Relaxed point defects in SSeCd2 (Pna21)

Each is one defect in a periodic cell, named by the atoms that it adds and removes. Nearby atoms may have rearranged, and its site needn't be the most stable one. Unless it was free, the lattice is the bulk crystal's, which may come from another functional.

Cd in place of one Se atom (Cd25S12Se11, charge +4), relaxed in r2SCAN:
48
Lattice="-7.3626 0 6.9204 0 -8.5005 6.9204 7.3626 8.5005 6.9204" pbc="T T T"
Cd 0.598 1.074 2.624
S -0.49 -1.201 3.527
Cd 0.667 -3.198 4.702
Cd -0.953 -0.428 5.941
Cd -1.067 -6 6.074
Cd -4.412 1.061 6.125
Cd 2.983 1.189 6.075
Cd 3.236 5.283 6.1
Cd -0.637 3.128 6.303
Se -3.148 -1.134 7.01
S 0.636 1.059 7.019
S 4.291 3.16 6.952
Cd -6.621 -3.017 8.826
Cd -3.149 -5.302 9.543
Cd 4.2 3.223 9.458
Cd -3.111 3.254 9.524
Cd 0.672 5.396 9.523
Cd 4.378 7.365 9.528
Cd 4.333 -1.101 9.64
Cd 0.626 0.966 9.582
Cd -2.984 -1.047 9.662
Se -0.598 3.188 10.254
S 3.122 5.328 10.258
Se -4.243 -7.497 10.438
S -4.409 -3.162 10.432
Se -4.312 1.071 10.388
Se -0.704 -5.362 10.508
Cd 0.684 -3.161 10.456
S 3.151 -3.185 10.453
S -0.624 -1.052 10.501
Se 3.107 1.069 10.455
Se 6.798 3.29 10.491
Cd 3.234 5.231 12.738
Cd -0.624 7.492 12.785
Cd -3.535 -3.248 12.883
Cd -0.783 2.996 12.858
Cd -0.612 -0.906 13.081
Cd 2.902 1.112 13.079
Se 0.627 5.231 13.307
Se 0.653 -3.144 13.759
Se 4.347 -0.977 13.848
S -6.779 -7.544 13.928
S -3.118 -5.419 13.889
Se -3.139 -0.979 13.901
S 0.55 1.15 13.928
S 4.16 3.209 13.929
Cd 0.666 1.015 16.436
S -0.583 -1.023 17.198

Cd in place of one Se atom (Cd25S12Se11, charge -2), relaxed in r2SCAN:
48
Lattice="-7.3626 0 6.9204 0 -8.5005 6.9204 7.3626 8.5005 6.9204" pbc="T T T"
Cd 0.541 1.078 2.461
S -0.577 -1.069 3.278
Cd 0.231 -1.118 5.72
Cd -0.782 -5.485 6.067
Cd 2.972 1.155 6.112
Cd -4.213 1.081 6.186
Cd -0.941 3.142 6.191
Cd 3.116 5.269 6.177
Se -2.673 -1.055 6.775
S 0.539 1.167 6.909
S 4.289 3.168 6.933
Cd 0.343 -3.451 7.238
Cd -3.05 -5.283 9.449
Cd -2.967 -1.11 9.418
Cd 0.537 0.944 9.441
Cd -3.207 3.273 9.396
Cd -6.67 -3.165 9.493
Cd 4.25 3.229 9.477
Cd 4.371 -1.106 9.645
Cd 0.656 5.335 9.591
Cd 4.331 7.412 9.604
Cd 0.843 -3.063 9.766
S -4.232 -3.169 10.256
Se -4.314 1.034 10.344
Se -0.676 3.154 10.315
Se 6.732 3.157 10.291
Se -4.301 -7.434 10.422
Se 3.023 1.056 10.375
S 3.088 5.315 10.378
Se -0.636 -5.34 10.505
S -0.644 -1.029 10.484
S 3.272 -3.173 10.596
Cd -4.708 -2.702 12.765
Cd -0.613 -1.026 12.988
Cd 2.892 1.072 13.017
Cd -0.684 3.103 12.97
Cd 3.268 5.34 12.959
Cd -0.55 7.399 12.967
S -6.68 -7.563 13.768
S -3.384 -5.08 13.785
S 4.105 3.098 13.832
Se 0.705 5.221 13.752
Se 0.572 -3.233 13.859
Se -3.05 -0.969 13.929
Se 4.308 -1.014 13.866
S 0.524 1.051 13.86
Cd 0.588 0.995 16.4
S -0.561 -1.085 17.324

Cd in place of one Se atom (Cd25S12Se11, charge -4), relaxed in r2SCAN:
48
Lattice="-7.3626 0 6.9204 0 -8.5005 6.9204 7.3626 8.5005 6.9204" pbc="T T T"
Cd 0.506 1.026 2.452
S -0.625 -0.939 3.509
Cd 0.793 -3.1 4.043
Cd -0.609 3.072 5.967
Cd 3.115 5.238 6.003
Cd 3.06 1.036 6.064
Cd -0.798 -5.465 6.173
Cd -0.434 -1.089 6.246
Se -3.148 -0.947 6.729
Cd 0.715 -3.43 6.814
S 4.278 3.149 6.866
S 0.707 1.199 6.963
Cd -2.998 -5.265 9.307
Cd 0.626 -2.847 9.344
Cd -2.981 -1.015 9.353
Cd -3.185 3.316 9.445
Cd 4.249 3.272 9.42
Cd 4.367 -1.124 9.547
Cd 0.558 1.104 9.471
Cd 0.669 5.378 9.512
Cd 4.401 7.424 9.598
S -4.028 -3.143 10.133
Se -4.314 -7.385 10.318
Se -0.544 -5.223 10.3
Se -4.333 1.084 10.326
Se 3.062 1.058 10.338
Se 6.672 3.151 10.329
S 3.073 -3.126 10.412
S -0.658 -0.881 10.437
Se -0.666 3.264 10.41
S 3.069 5.339 10.354
Cd -4.186 -3.429 12.762
Cd -0.635 -0.995 12.949
Cd -4.488 -7.255 12.993
Cd 2.918 0.999 12.984
Cd 2.999 5.3 12.964
Cd -0.519 7.21 12.955
Cd -0.61 3.217 13.081
S 4.053 3.099 13.717
S -6.86 -7.638 13.758
Se 0.608 -3.181 13.794
Se -3.069 -1.132 13.837
Se 4.303 -1.089 13.838
S 0.535 1.049 13.833
S -2.916 -5.439 13.863
Se 0.65 5.22 14.133
Cd 0.544 1.044 16.388
S -0.579 -1.089 17.302

Cd in place of one Se atom (Cd25S12Se11, charge +3, atomic moments summing to 0.5 μB), relaxed in r2SCAN:
48
Lattice="-7.3626 0 6.9204 0 -8.5005 6.9204 7.3626 8.5005 6.9204" pbc="T T T"
Cd 0.586 1.032 2.583
S -0.519 -1.175 3.462
Cd 0.634 -3.188 5.077
Cd -0.943 -5.83 6.043
Cd -0.8 -0.645 5.957
Cd -4.357 1.059 6.093
Cd 2.977 1.164 6.084
Cd 3.217 5.269 6.083
Cd -0.685 3.117 6.236
S 4.289 3.153 6.938
Se -3.098 -1.126 6.981
S 0.61 1.068 6.995
Cd -6.66 -3.087 9.052
Cd -3.15 -5.268 9.511
Cd -3.118 3.23 9.515
Cd 4.232 3.24 9.456
Cd 0.673 5.391 9.519
Cd 4.376 7.376 9.529
Cd -3.009 -1.092 9.639
Cd 4.342 -1.093 9.639
Cd 0.614 0.991 9.557
Se -0.609 3.2 10.284
S 3.111 5.331 10.28
Se -4.258 -7.474 10.396
S -4.398 -3.174 10.394
Cd 0.675 -3.155 10.394
S 3.146 -3.187 10.432
Se -4.319 1.05 10.384
Se 3.097 1.081 10.43
Se 6.811 3.315 10.408
Se -0.689 -5.364 10.452
S -0.628 -1.043 10.468
Cd 3.185 5.24 12.779
Cd -0.597 7.501 12.822
Cd -3.79 -3.233 12.9
Cd -0.742 3.048 12.901
Cd -0.607 -0.933 13.049
Cd 2.944 1.115 13.063
Se 0.628 5.263 13.478
Se 0.64 -3.174 13.753
Se 4.341 -1 13.832
S -6.747 -7.496 13.877
S -3.139 -5.384 13.879
Se -3.122 -0.996 13.899
S 0.568 1.127 13.892
S 4.212 3.206 13.887
Cd 0.635 1.029 16.415
S -0.575 -1.03 17.222

Cd in place of one Se atom (Cd25S12Se11, charge -1, atomic moments summing to 0.5 μB), relaxed in r2SCAN:
48
Lattice="-7.3626 0 6.9204 0 -8.5005 6.9204 7.3626 8.5005 6.9204" pbc="T T T"
Cd 0.588 1.031 2.487
S -0.579 -1.086 3.292
Cd 0.21 -1.086 5.737
Cd -0.713 -5.606 6.143
Cd -4.174 1.086 6.143
Cd 2.992 1.195 6.132
Cd 3.113 5.269 6.108
Cd -0.941 3.169 6.27
Se -2.644 -1.053 6.765
S 0.556 1.18 6.918
S 4.311 3.208 6.946
Cd 0.395 -3.439 7.255
Cd -3.074 -5.292 9.442
Cd -2.952 -1.084 9.397
Cd 0.551 0.968 9.448
Cd -3.224 3.278 9.384
Cd -6.664 -3.155 9.469
Cd 4.273 3.248 9.497
Cd 4.324 -1.115 9.627
Cd 0.658 5.344 9.584
Cd 4.332 7.401 9.579
Cd 0.626 -3.198 9.908
S -4.218 -3.152 10.204
Se -0.696 3.17 10.299
Se -4.317 -7.446 10.392
Se -4.289 1.04 10.364
Se 3.032 1.074 10.38
Se 6.749 3.196 10.384
S 3.084 5.322 10.377
S 3.122 -3.175 10.502
S -0.63 -1.027 10.478
Se -0.688 -5.448 10.562
Cd -4.699 -2.687 12.685
Cd 3.277 5.352 12.948
Cd -0.556 7.379 12.939
Cd -0.605 -0.992 13.007
Cd 2.928 1.094 13.024
Cd -0.675 3.108 12.951
Se 0.72 5.219 13.741
S -6.64 -7.614 13.79
S -3.405 -5.072 13.771
Se 0.58 -3.21 13.846
Se 4.31 -1.027 13.839
S 4.199 3.122 13.815
Se -3.064 -0.967 13.905
S 0.553 1.081 13.874
Cd 0.553 1.011 16.424
S -0.603 -1.088 17.302

Cd in place of one Se atom (Cd25S12Se11, charge -3, atomic moments summing to 0.5 μB), relaxed in r2SCAN:
48
Lattice="-7.3626 0 6.9204 0 -8.5005 6.9204 7.3626 8.5005 6.9204" pbc="T T T"
Cd 0.523 1.005 2.464
S -0.658 -0.956 3.484
Cd 0.728 -3.124 3.954
Cd -0.734 3.187 6.011
Cd 3.078 5.239 5.992
Cd -0.265 -0.878 6.148
Cd -4.378 1.102 6.07
Cd 3.032 1.094 6.077
Cd -0.589 -5.552 6.179
Cd 0.66 -3.308 6.777
Se -2.974 -1.024 6.753
S 4.284 3.179 6.868
S 0.68 1.356 6.998
Cd -3.026 -5.31 9.316
Cd 0.562 -2.93 9.361
Cd -2.977 -1.032 9.383
Cd 4.223 3.249 9.422
Cd 0.536 1.084 9.509
Cd -3.198 3.296 9.453
Cd 0.649 5.359 9.528
Cd 4.328 -1.149 9.582
Cd 4.354 7.39 9.571
S -4.085 -3.171 10.109
Se -4.334 -7.421 10.317
Se -0.585 -5.277 10.335
Se -4.333 1.064 10.338
Se 6.649 3.115 10.335
S 3.017 -3.157 10.395
Se 3.038 1.045 10.35
Se -0.697 3.253 10.415
S 3.049 5.317 10.365
S -0.663 -0.92 10.451
Cd -4.176 -3.275 12.682
Cd -0.527 7.175 12.948
Cd -0.636 -0.944 12.966
Cd 2.977 1.049 13.005
Cd 3.061 5.26 12.967
Cd -0.604 3.233 13.092
S 4.227 3.099 13.711
S -6.762 -7.725 13.78
S -3.09 -5.346 13.833
Se 0.581 -3.14 13.808
Se 4.302 -1.104 13.817
S 0.576 1.078 13.831
Se -3.09 -1.081 13.853
Se 0.703 5.216 14.126
Cd 0.523 1.014 16.381
S -0.612 -1.107 17.302

One interstitial Cd atom (Cd49S24Se24, charge +2), relaxed in r2SCAN:
97
Lattice="-7.3626 -8.5005 -6.9204 -7.3626 8.5005 -6.9204 14.7253 0 -6.9204" pbc="T T T"
Cd 0.468 0.986 -18.22
S 3.086 -3.199 -17.31
S -0.621 -1.109 -17.321
Se -4.287 1.053 -17.326
Se 2.933 0.864 -17.21
Cd 3.118 -3.255 -14.764
Cd -4.232 -3.249 -14.784
Cd -7.881 -1.038 -14.762
Cd -0.558 -1.029 -14.773
Cd 3.122 5.253 -14.756
Cd -4.32 1.085 -14.682
Cd -0.668 3.123 -14.634
Cd 2.995 1.077 -14.544
Se 0.637 -3.205 -13.856
Se -3.042 -1.073 -13.852
S 4.276 3.168 -13.878
Se 0.638 5.297 -13.867
S 4.27 -5.318 -13.819
Se 4.311 -1.09 -13.811
Se -10.362 -1.037 -13.818
S -6.729 1.043 -13.833
S 0.567 1.051 -13.837
S -3.092 3.152 -13.818
Cd 0.595 -7.493 -11.306
Cd -3.13 -5.274 -11.328
Cd 4.258 -5.244 -11.276
Cd -6.8 1.046 -11.292
Cd 0.584 0.999 -11.3
Cd 7.838 1.014 -11.316
Cd -3.052 3.17 -11.276
Cd 4.236 3.239 -11.314
Cd -6.7 -3.124 -11.195
Cd 0.685 -3.129 -11.215
Cd 8.058 -3.139 -11.173
Cd -10.331 -1.175 -11.173
Cd 4.364 -1.151 -11.161
Cd -3.011 -1.117 -11.211
Cd 0.678 5.361 -11.212
Cd 8.037 5.354 -11.204
Cd 4.336 7.362 -11.214
Cd -10.672 2.975 -11.124
Cd -6.427 5.412 -11.05
Se -8.045 3.292 -10.457
Se -7.969 -5.313 -10.366
Se -0.631 -5.304 -10.44
Se 6.747 -5.295 -10.367
S -4.272 -3.187 -10.418
S 10.534 -3.2 -10.436
S -0.595 -1.076 -10.405
S 6.785 -1.091 -10.374
S -7.933 -1.039 -10.375
Se 3.071 1.037 -10.406
Se -0.584 3.183 -10.376
Se 6.712 3.207 -10.395
S 3.082 5.308 -10.408
S -0.544 7.436 -10.38
S 3.07 -3.191 -10.338
Se -4.319 1.035 -10.341
Se 10.307 1.169 -10.323
S -4.09 5.307 -10.313
Cd -4.353 -3.265 -7.916
Cd -0.499 -0.934 -7.905
Cd -0.601 -5.484 -7.846
Cd 3.235 -3.252 -7.821
Cd -7.953 -1.018 -7.831
Cd 6.796 -1.019 -7.828
Cd 3.03 1.126 -7.764
Cd -4.174 5.25 -7.752
Cd -7.912 7.483 -7.83
Cd -4.363 -7.434 -7.706
Cd -8.059 -5.373 -7.715
Cd 10.35 1.125 -7.652
Cd -4.382 1.156 -7.702
Cd -0.634 3.132 -7.731
Cd 6.695 3.132 -7.738
Cd -8.039 3.159 -7.733
Se 11.681 -1.06 -6.961
Se -6.698 5.3 -6.954
S -6.768 -7.429 -6.922
S -3.034 -5.268 -6.853
Se -6.761 -3.198 -6.903
Se 0.595 -3.202 -6.871
Se 4.304 -1.045 -6.901
S -6.787 1.074 -6.945
S 0.627 1.073 -6.905
S 7.93 1.062 -6.922
S -3.044 3.135 -6.893
S 4.278 3.175 -6.94
Se 0.654 5.291 -6.918
Se -2.997 -1.147 -6.848
Cd -1.797 -3.277 -5.545
Cd 0.577 1.01 -4.363
Cd -3.08 3.251 -4.351
Cd 4.423 -1.067 -4.255
Cd -3.112 -0.91 -4.086
S -0.602 -1.114 -3.499
Se 3.059 1.056 -3.428

One Cd vacancy (Cd47S24Se24, charge -2), relaxed in r2SCAN:
95
Lattice="-7.3626 -8.5005 -6.9204 -7.3626 8.5005 -6.9204 14.7253 0 -6.9204" pbc="T T T"
Cd 0.499 1.139 -18.171
S 3.099 -3.174 -17.29
S -0.575 -1.048 -17.315
Se -4.289 1.081 -17.315
Se 3.045 1.07 -17.321
Cd 3.1 5.259 -14.887
Cd -4.23 -3.236 -14.753
Cd -0.536 -0.992 -14.765
Cd -0.644 3.16 -14.818
Cd 3.155 -3.233 -14.724
Cd -7.92 -1.007 -14.743
Cd -4.335 1.135 -14.658
Cd 3.026 1.122 -14.671
Se 0.638 -3.194 -13.854
S 0.595 1.099 -13.861
S -3.053 3.19 -13.855
S 4.292 -5.323 -13.841
Se -10.408 -1.053 -13.828
Se -3.034 -1.046 -13.836
Se 4.324 -1.034 -13.845
S -6.758 1.077 -13.836
S 4.264 3.203 -13.848
Se 0.64 5.306 -13.842
Cd 0.585 -7.491 -11.313
Cd -3.112 -5.255 -11.28
Cd 4.404 -5.247 -11.263
Cd 7.886 0.896 -11.268
Cd -6.797 1.01 -11.273
Cd 0.576 1.029 -11.316
Cd -3.098 3.245 -11.307
Cd 4.262 3.241 -11.301
Cd -10.549 3.341 -11.253
Cd -6.689 -3.134 -11.162
Cd 0.71 -3.131 -11.197
Cd -10.369 -1.092 -11.156
Cd -3.003 -1.116 -11.169
Cd 4.471 -1.115 -11.168
Cd 0.689 5.372 -11.224
Cd 8.044 5.376 -11.189
Cd 4.365 7.397 -11.196
Se 6.874 -5.087 -10.48
Se -7.992 -5.299 -10.357
Se -0.612 -5.301 -10.384
S -4.268 -3.179 -10.358
S 3.114 -3.176 -10.405
S 10.309 -3.167 -10.441
S 6.841 -1.195 -10.444
S -7.947 -1.069 -10.359
S -0.572 -1.063 -10.391
Se 3.061 1.05 -10.399
Se 10.411 1.047 -10.396
Se -4.298 1.066 -10.362
Se -8.008 3.193 -10.389
Se -0.617 3.208 -10.367
Se 6.758 3.187 -10.403
S -4.265 5.323 -10.381
S 3.1 5.325 -10.377
S -0.578 7.435 -10.374
Cd 6.839 -1.03 -7.968
Cd 3.148 -3.23 -7.862
Cd -4.382 -3.237 -7.766
Cd -7.859 -1.125 -7.769
Cd -0.576 -1.014 -7.829
Cd -4.25 5.267 -7.823
Cd -7.943 7.52 -7.832
Cd -4.364 -7.364 -7.677
Cd -0.683 -5.354 -7.715
Cd -7.963 -5.239 -7.661
Cd -4.361 1.098 -7.682
Cd 3.029 1.102 -7.743
Cd 10.394 1.125 -7.744
Cd -8.046 3.115 -7.727
Cd -0.668 3.137 -7.71
Cd 6.715 3.122 -7.747
S -6.783 -7.418 -6.915
S -3.085 -5.303 -6.911
Se 0.655 -3.191 -6.922
Se -3.046 -1.066 -6.91
Se 4.353 -1.051 -6.927
Se 11.657 -1.072 -6.928
S -6.78 1.064 -6.92
S 0.606 1.068 -6.918
S 7.964 1.054 -6.937
S -3.088 3.188 -6.911
S 4.289 3.179 -6.919
Se -6.745 5.311 -6.932
Se 0.643 5.308 -6.912
Se -6.726 -3.182 -6.657
Cd 0.561 1.019 -4.356
Cd 0.66 -3.135 -4.254
Cd 4.366 -1.109 -4.274
Cd -3.121 3.228 -4.348
Cd -3.065 -1.208 -4.222
S -0.598 -1.063 -3.468
Se 3.059 1.056 -3.436
